Crystal record: MgIr2C6 (Cmmm)

MgIr2C6 was built from MgIr2O6 (P42/mnm; itself a constructed crystal) by rearranging the Mg and Ir atoms into a pattern of space group Cmmm, then replacing O by C.

Method
r2SCAN: meta-GGA DFT (VASP), gave the structure
PBEsol: plane-wave DFT (Quantum ESPRESSO), relaxed for itself
MACE-MPA-0: machine-learned potential, relaxed for itself

Computing times, on virtual CPUs of a shared Intel Xeon server
Method | k-points | One run
r2SCAN (VASP) | 7×7×3 | not given
PBEsol (Quantum ESPRESSO) | 7×7×3 | 3.3 min on 8 CPUs
MS1 (VASP) | 7×7×3 | not given
MACE-MPA-0 | n/a | under 1 s on 1 CPU
One run is the wall time to compute the 18-atom cell from scratch, at fixed geometry with those k-points, plus any analysis of its bands, orbitals and charges, which differs between methods.

A machine-learned potential finds that this structure, once disturbed, distorts and gains at least 780 meV per atom. The formation energy's elemental references include diamond-cubic C. The density of states is a broadened average over interpolated bands, and can be 20% or more from the value at the Fermi level itself.

Structure
{"space_group": "Cmmm (No. 65)", "abc_angstrom": [7.023, 7.067, 9.253], "angles": [90, 90, 90], "sites": [["C", "8o", 0.3187, 0, 0.3211], ["C", "8n", 0, 0.2161, 0.1446], ["C", "4g", 0.2852, 0, 0], ["C", "4j", 0, 0.2318, 0.5], ["Mg", "4k", 0, 0, 0.3348], ["Ir", "4l", 0, 0.5, 0.1485], ["Ir", "2a", 0, 0, 0], ["Ir", "2c", 0, 0.5, 0.5]]}

Properties
Method | Formation energy (eV/atom) | Volume per atom (Å³) | Density of states within 0.4 eV of E_F (states/eV per atom)
r2SCAN | 1.939 | 12.76 | 0.53
PBEsol | 2.027 | 12.56 | 0.59
MACE-MPA-0 | 1.925 | 12.91 | n/a

It has no band gap in r2SCAN, and the states at the Fermi level are mainly C p and Ir d.

Stability
At 0 K, MACE-MPA-0 finds it unstable, with imaginary vibration at the zone centre (down to 217i cm⁻¹). In r2SCAN it is unstable against its elements.